Relaxed structures from a DFT study of one Au atom on free-standing monolayer h-BN with a single B vacancy, at 6% biaxial tension

They can include metastable forms and reference structures, such as a clean host or a free molecule. Learned potentials proposed many of the starting structures, and made any amorphous part.

A slab (AuB35N36), relaxed in r2SCAN+rVV10:
72
Lattice="15.8962 0 0 -7.9481 13.7665 0 0 0 14" pbc="T T F"
N -2.659 6.143 6.55
N 2.656 6.143 6.55
N -0.001 6.153 6.549
B -1.329 6.901 6.548
B 1.327 6.901 6.548
N -3.959 8.394 6.549
N -1.321 8.416 6.548
N 1.318 8.416 6.548
N 3.956 8.394 6.55
B -2.638 9.166 6.548
B -0.001 9.178 6.548
B 2.635 9.166 6.548
N -2.621 10.69 6.549
N -0.001 10.702 6.548
N 2.619 10.69 6.549
B -1.31 11.467 6.548
B 1.307 11.467 6.548
N -1.301 12.997 6.549
N 1.298 12.997 6.549
B 5.349 -0.001 6.553
B 7.947 0.002 6.551
B 10.545 -0.001 6.553
N 2.674 1.545 6.603
N 5.317 1.533 6.561
N 7.947 1.532 6.555
N 10.576 1.533 6.561
N 13.22 1.545 6.603
B 3.989 2.304 6.573
B 6.629 2.3 6.557
B 9.264 2.3 6.557
B 11.905 2.304 6.573
B -1.363 2.414 6.614
B 1.36 2.414 6.614
N 3.986 3.84 6.561
N 6.627 3.827 6.558
N 9.267 3.827 6.558
N 11.908 3.84 6.561
N -1.357 3.915 6.557
N 1.355 3.915 6.557
B -2.676 4.634 6.553
B -0.001 4.649 6.555
B 2.673 4.634 6.553
B 5.305 4.593 6.557
B 7.947 4.589 6.558
B 10.588 4.593 6.557
N 5.299 6.118 6.555
N 7.947 6.113 6.558
N 10.594 6.118 6.555
B 3.974 6.883 6.551
B 6.623 6.875 6.557
B 9.271 6.875 6.557
B 11.919 6.883 6.551
N 6.615 8.394 6.561
N 9.278 8.394 6.561
B -5.274 9.134 6.553
B 5.271 9.134 6.553
B 7.947 9.159 6.573
N -5.237 10.635 6.557
N 5.234 10.635 6.557
N 7.947 10.678 6.603
B -6.54 11.38 6.614
B -3.924 11.442 6.555
B 3.921 11.442 6.555
B 6.537 11.38 6.614
N -3.881 12.984 6.557
N 3.878 12.984 6.557
B -5.178 13.739 6.614
B 5.175 13.739 6.614
N -0.001 1.884 6.712
N -6.318 12.825 6.713
N 6.316 12.825 6.713
Au -0.002 0 7.452

A slab (AuB35N36), relaxed in r2SCAN+rVV10:
72
Lattice="15.8962 0 0 -7.9481 13.7665 0 0 0 14" pbc="T T F"
B 10.573 0.014 6.991
B 13.184 0.029 6.997
Au 0.229 0.134 7.009
N 2.583 1.492 7
N 5.275 1.506 6.992
N 7.926 1.523 6.989
N 10.563 1.542 6.99
N 13.192 1.593 6.997
N -0.146 2.007 7.017
B 3.929 2.269 6.994
B 6.595 2.282 6.99
B 9.242 2.297 6.989
B 11.876 2.326 6.992
B -1.451 2.527 7.001
B 1.244 2.483 7.004
N 3.941 3.817 6.993
N 6.593 3.807 6.989
N 9.239 3.819 6.988
N 11.877 3.86 6.989
N -1.416 4.005 6.991
N 1.311 3.96 6.995
B 2.645 4.646 6.992
B 5.273 4.572 6.99
B 7.92 4.573 6.988
B 10.563 4.593 6.987
B -0.044 4.702 6.991
B 13.18 4.685 6.987
N 5.281 6.104 6.989
N 7.926 6.093 6.987
N 10.578 6.108 6.985
N -2.676 6.171 6.984
N -0.011 6.19 6.987
N 2.65 6.157 6.989
B -1.335 6.923 6.985
B 1.328 6.924 6.987
B 3.974 6.891 6.988
B 6.609 6.857 6.988
B 9.258 6.852 6.986
B 11.912 6.878 6.984
N -3.943 8.365 6.983
N -1.307 8.424 6.984
N 1.336 8.435 6.986
N 3.974 8.411 6.988
N 6.616 8.378 6.988
N 9.28 8.357 6.986
B 7.952 9.123 6.988
B 10.646 9.074 6.985
B -2.621 9.15 6.984
B 0.018 9.189 6.985
B 2.66 9.187 6.988
B 5.297 9.151 6.989
N -5.189 10.54 6.988
N 7.974 10.63 6.992
N -2.594 10.664 6.985
N 0.024 10.707 6.986
N 2.655 10.712 6.989
N 5.286 10.672 6.991
B -6.486 11.248 6.991
B -3.899 11.379 6.988
B 6.616 11.405 6.994
B -1.288 11.456 6.986
B 1.337 11.478 6.988
B 3.969 11.47 6.991
N -6.285 12.639 6.996
N -3.864 12.924 6.992
N 6.445 12.899 7
N -1.292 12.985 6.988
N 1.322 13.004 6.989
N 3.937 13.01 6.993
B -5.177 13.604 6.995
B -2.602 13.736 6.99
B 0.006 13.764 6.989
